Relaxed structures from a DFT study of these cases:
- triethylaluminium adsorbed on a full inhibitor layer of aniline (bound by aniline → C6H6N* + ½ H2; 2.0 per nm²) on bare W(110)
- the reaction AlEt3 → AlEt2* + Et* (AlEt3 = triethylaluminium) at a full inhibitor layer of aniline (bound by aniline → C6H6N* + ½ H2; 2.0 per nm²) on bare W(110)
- triethylaluminium adsorbed on a full inhibitor layer of aniline (bound by aniline → C6H6N* + ½ H2; 2.0 per nm²), less one molecule per cell, on bare W(110)
- the reaction AlEt3 → AlEt2* + Et* (AlEt3 = triethylaluminium) at a full inhibitor layer of aniline (bound by aniline → C6H6N* + ½ H2; 2.0 per nm²), less one molecule per cell, on bare W(110)

They can include metastable forms and reference structures, such as a clean host or a free molecule. Learned potentials proposed many of the starting structures, and made any amorphous part.

A slab (AlC18H27N2W84), relaxed in r2SCAN+rVV10 with the first 42 atoms held:
132
Lattice="12.9382 0 0 -5.9863 11.47 0 0 0 25" pbc="T T F"
W 3.862 0.273 6
W 11.586 0.819 6
W 6.373 1.365 6
W 1.159 1.912 6
W 8.883 2.458 6
W 3.669 3.004 6
W -1.545 3.55 6
W 6.179 4.096 6
W 0.965 4.643 6
W 8.69 5.189 6
W 3.476 5.735 6
W -1.738 6.281 6
W 5.986 6.827 6
W 0.772 7.374 6
W 8.497 7.92 6
W 3.283 8.466 6
W -1.931 9.012 6
W 5.793 9.558 6
W 0.579 10.104 6
W -4.635 10.651 6
W 3.09 11.197 6
W 0 0 8.235
W 7.724 0.546 8.235
W 2.51 1.092 8.235
W 10.235 1.639 8.235
W 5.021 2.185 8.235
W -0.193 2.731 8.235
W 7.531 3.277 8.235
W 2.317 3.823 8.235
W 10.042 4.37 8.235
W 4.828 4.916 8.235
W -0.386 5.462 8.235
W 7.338 6.008 8.235
W 2.124 6.554 8.235
W -3.09 7.101 8.235
W 4.635 7.647 8.235
W -0.579 8.193 8.235
W 7.145 8.739 8.235
W 1.931 9.285 8.235
W -3.283 9.832 8.235
W 4.441 10.378 8.235
W -0.772 10.924 8.235
W 6.379 1.341 10.44
W 8.868 2.476 10.439
W 0.938 4.632 10.444
W 0.776 7.386 10.447
W 3.867 0.284 10.479
W 11.591 0.824 10.479
W 1.169 1.906 10.505
W 3.68 3.01 10.509
W -1.571 3.541 10.47
W 6.183 4.078 10.457
W 8.704 5.217 10.474
W 3.466 5.729 10.476
W -1.74 6.294 10.486
W 5.969 6.816 10.485
W 8.492 7.92 10.476
W 3.297 8.479 10.478
W -1.944 8.996 10.482
W 5.8 9.569 10.502
W 0.573 10.082 10.473
W -4.63 10.666 10.457
W 3.096 11.202 10.479
W 7.501 3.263 12.523
W 7.682 0.528 12.601
W -0.419 5.425 12.565
W 7.352 5.996 12.612
W 2.11 6.572 12.578
W 7.162 8.697 12.613
W 1.979 9.295 12.639
W -3.28 9.862 12.595
W -0.753 10.882 12.595
W 2.564 1.06 12.715
W 10.169 1.647 12.675
W 5.036 2.14 12.686
W -0.186 2.727 12.748
W 2.222 3.925 12.726
W 10.093 4.377 12.691
W 4.675 7.636 12.664
W -0.532 8.159 12.743
W 4.464 10.379 12.722
W 4.94 4.874 12.779
W -3.095 7.102 12.813
W -5.942 11.443 12.759
N 3.777 1.84 14.404
N 10.006 3.08 14.421
C 4.06 6.045 14.545
C 3.818 3.25 14.649
C 2.677 5.436 14.572
H 9.107 6.364 14.598
C 10.989 2.099 14.686
C 5.502 11.119 14.745
C 10.488 0.725 14.771
C 2.569 3.976 14.83
H 4.119 7.12 14.828
Al -2.124 8.725 14.823
C 0.366 1.341 14.919
C -0.551 2.469 14.901
H 9.145 2.892 14.927
H 1.92 8.891 14.91
C 5.089 3.857 14.96
C 5.2 5.265 15.003
H 0.247 7.027 15.038
C 6.892 11.45 14.984
H 1.928 6.008 15.131
C -0.098 8.058 15.139
H 5.197 10.141 15.126
H 4.132 1.252 15.153
H 9.574 0.552 15.332
H 1.377 1.536 15.258
H 5.92 3.226 15.259
C -3.212 7.014 15.298
H 6.083 5.752 15.401
H -5.383 10.714 15.419
H -0.339 3.324 15.537
H 1.869 3.619 15.582
C 1.038 8.969 15.585
H 0.747 10.02 15.602
H -1.618 5.59 15.707
H 8.919 7.53 15.835
H -0.748 7.94 16.033
H -3.245 10.709 16.032
C -2.475 6.038 16.216
H -1.508 10.772 16.169
C -2.369 10.091 16.259
H 9.817 5.211 16.532
H 1.432 8.699 16.574
H -2.116 6.533 17.123
C -2.454 9.557 17.693
H -3.306 8.885 17.822
H -1.558 8.992 17.968
H -2.562 10.357 18.433

A slab (AlC18H27N2W84), relaxed in r2SCAN+rVV10 with the first 42 atoms held:
132
Lattice="12.9382 0 0 -5.9863 11.47 0 0 0 25" pbc="T T F"
W 3.862 0.273 6
W 11.586 0.819 6
W 6.373 1.365 6
W 1.159 1.912 6
W 8.883 2.458 6
W 3.669 3.004 6
W -1.545 3.55 6
W 6.179 4.096 6
W 0.965 4.643 6
W 8.69 5.189 6
W 3.476 5.735 6
W -1.738 6.281 6
W 5.986 6.827 6
W 0.772 7.374 6
W 8.497 7.92 6
W 3.283 8.466 6
W -1.931 9.012 6
W 5.793 9.558 6
W 0.579 10.104 6
W -4.635 10.651 6
W 3.09 11.197 6
W 0 0 8.235
W 7.724 0.546 8.235
W 2.51 1.092 8.235
W 10.235 1.639 8.235
W 5.021 2.185 8.235
W -0.193 2.731 8.235
W 7.531 3.277 8.235
W 2.317 3.823 8.235
W 10.042 4.37 8.235
W 4.828 4.916 8.235
W -0.386 5.462 8.235
W 7.338 6.008 8.235
W 2.124 6.554 8.235
W -3.09 7.101 8.235
W 4.635 7.647 8.235
W -0.579 8.193 8.235
W 7.145 8.739 8.235
W 1.931 9.285 8.235
W -3.283 9.832 8.235
W 4.441 10.378 8.235
W -0.772 10.924 8.235
W 6.38 1.344 10.446
W 8.868 2.471 10.437
W 0.942 4.632 10.442
W 3.862 0.289 10.479
W 11.592 0.822 10.479
W 1.169 1.906 10.502
W 3.684 3.014 10.509
W -1.569 3.54 10.463
W 6.186 4.088 10.47
W 8.703 5.211 10.472
W 3.467 5.726 10.481
W -1.737 6.291 10.47
W 5.964 6.81 10.488
W 0.77 7.385 10.452
W 8.496 7.911 10.483
W 3.298 8.476 10.474
W -1.934 9.005 10.483
W 5.802 9.57 10.5
W 0.583 10.089 10.465
W -4.628 10.662 10.455
W 3.099 11.202 10.473
W 7.506 3.248 12.534
W 7.682 0.521 12.615
W -0.442 5.437 12.562
W 2.099 6.579 12.588
W 4.65 7.63 12.647
W 7.163 8.726 12.587
W 1.977 9.306 12.602
W -3.273 9.854 12.625
W -0.74 10.874 12.623
W 2.564 1.055 12.702
W 10.174 1.648 12.671
W 5.045 2.145 12.681
W -0.189 2.725 12.744
W 2.216 3.92 12.711
W 10.101 4.373 12.666
W 7.418 5.967 12.678
W -0.553 8.145 12.741
W 4.455 10.385 12.719
W 4.96 4.899 12.819
W -3.118 7.137 12.777
W -5.948 11.454 12.761
N 3.765 1.854 14.38
N 9.981 3.097 14.416
C 3.772 3.267 14.623
C 2.577 5.424 14.57
C 3.952 6.058 14.574
C 10.957 2.114 14.696
H 7.814 5.748 14.69
C 8.527 6.635 14.665
H 0.658 7.706 14.742
C 10.459 0.742 14.785
C 2.503 3.962 14.817
Al -1.797 9.245 14.774
C 5.475 11.137 14.756
C 0.336 1.361 14.934
C -0.58 2.484 14.898
H 9.11 2.902 14.904
H 3.985 7.128 14.86
C 12.853 0 14.989
C 5.015 3.895 15.008
H 7.136 8.309 14.999
H 4.11 1.277 15.143
C 5.078 5.297 15.081
H 1.804 5.968 15.122
H 5.17 10.161 15.144
H 9.363 6.154 15.191
H 9.538 0.563 15.332
H 1.348 1.556 15.268
H 5.844 3.279 15.34
C -0.243 7.99 15.305
H -5.403 10.737 15.418
H -0.366 3.355 15.512
H 5.918 5.802 15.531
H -0.954 5.946 15.456
C 7.925 7.743 15.532
H 1.818 3.587 15.573
H -4.262 8.465 15.848
H 0.15 8.782 15.959
C -0.743 6.795 16.117
H 5.306 0.077 16.323
H -3.204 10.768 16.261
H 7.441 7.346 16.435
C -2.35 10.116 16.484
H -1.678 7.011 16.647
H -0.015 6.472 16.87
C -1.201 10.945 17.079
H -2.707 9.4 17.233
H -0.437 10.302 17.522
H 4.446 0.156 17.867

A slab (AlC18H27N2W84), relaxed in r2SCAN+rVV10 with the first 42 atoms held:
132
Lattice="12.9382 0 0 -5.9863 11.47 0 0 0 25" pbc="T T F"
W 3.862 0.273 6
W 11.586 0.819 6
W 6.373 1.365 6
W 1.159 1.912 6
W 8.883 2.458 6
W 3.669 3.004 6
W -1.545 3.55 6
W 6.179 4.096 6
W 0.965 4.643 6
W 8.69 5.189 6
W 3.476 5.735 6
W -1.738 6.281 6
W 5.986 6.827 6
W 0.772 7.374 6
W 8.497 7.92 6
W 3.283 8.466 6
W -1.931 9.012 6
W 5.793 9.558 6
W 0.579 10.104 6
W -4.635 10.651 6
W 3.09 11.197 6
W 0 0 8.235
W 7.724 0.546 8.235
W 2.51 1.092 8.235
W 10.235 1.639 8.235
W 5.021 2.185 8.235
W -0.193 2.731 8.235
W 7.531 3.277 8.235
W 2.317 3.823 8.235
W 10.042 4.37 8.235
W 4.828 4.916 8.235
W -0.386 5.462 8.235
W 7.338 6.008 8.235
W 2.124 6.554 8.235
W -3.09 7.101 8.235
W 4.635 7.647 8.235
W -0.579 8.193 8.235
W 7.145 8.739 8.235
W 1.931 9.285 8.235
W -3.283 9.832 8.235
W 4.441 10.378 8.235
W -0.772 10.924 8.235
W 6.391 1.338 10.437
W 8.869 2.473 10.441
W 0.937 4.644 10.447
W 3.864 0.295 10.481
W 11.592 0.824 10.481
W 1.161 1.899 10.499
W 3.684 3.005 10.479
W -1.574 3.547 10.468
W 6.178 4.074 10.457
W 8.702 5.208 10.464
W 3.464 5.733 10.451
W -1.734 6.296 10.477
W 5.977 6.824 10.488
W 0.766 7.38 10.455
W 8.499 7.918 10.481
W 3.295 8.469 10.477
W -1.932 9.015 10.486
W 5.806 9.571 10.511
W 0.589 10.089 10.469
W -4.635 10.656 10.481
W 3.106 11.205 10.474
W 7.475 3.265 12.548
W 7.693 0.517 12.624
W -0.418 5.437 12.584
W 7.334 5.945 12.594
W 1.981 9.314 12.605
W -3.26 9.892 12.624
W -0.746 10.913 12.635
W 2.595 1.093 12.725
W 10.16 1.647 12.672
W 5.053 2.161 12.673
W -0.223 2.712 12.742
W 2.208 3.87 12.656
W 10.093 4.402 12.675
W 4.804 4.915 12.733
W 2.114 6.572 12.655
W -3.069 7.147 12.725
W 4.653 7.61 12.659
W -0.555 8.182 12.731
W 7.199 8.67 12.712
W 4.477 10.348 12.695
W -5.951 11.446 12.79
N 3.907 2.261 14.416
N 9.943 3.133 14.409
C 8.087 7.126 14.359
C 3.619 3.683 14.563
C 10.909 2.15 14.711
C 4.152 6.096 14.733
H 7.636 6.138 14.681
H 9.192 6.987 14.653
H 7.148 9.145 14.708
C 5.422 11.176 14.742
C 10.411 0.786 14.797
C 2.204 3.962 14.797
C 1.785 5.356 14.758
C 2.719 6.44 14.843
H 0.424 7.596 14.767
Al -1.805 9.331 14.787
C 0.29 1.393 14.874
C -0.626 2.525 14.884
H 9.067 2.953 14.894
C 4.616 4.71 14.88
C 12.806 0.029 14.984
H 0.78 5.532 15.138
H 4.828 6.851 15.144
H 5.107 10.201 15.13
H 1.302 1.566 15.223
C 7.53 8.229 15.248
H 9.484 0.599 15.332
H 4.119 1.761 15.276
H 5.515 4.467 15.432
H 2.455 7.306 15.441
C -0.351 8.054 15.399
H 1.671 3.293 15.458
H -0.41 3.379 15.522
H -5.478 10.834 15.545
H -1.416 6.184 15.708
H 6.688 7.882 15.847
H 8.305 8.646 15.894
H 0.221 8.794 15.976
H -3.321 10.883 16.148
H 5.159 0.172 16.318
C -0.976 6.989 16.306
C -2.499 10.219 16.437
H -1.78 7.395 16.929
H -0.241 6.544 16.987
C -1.363 11.043 17.066
H -2.906 9.527 17.183
H -0.614 10.398 17.53
H 4.264 0.259 17.841
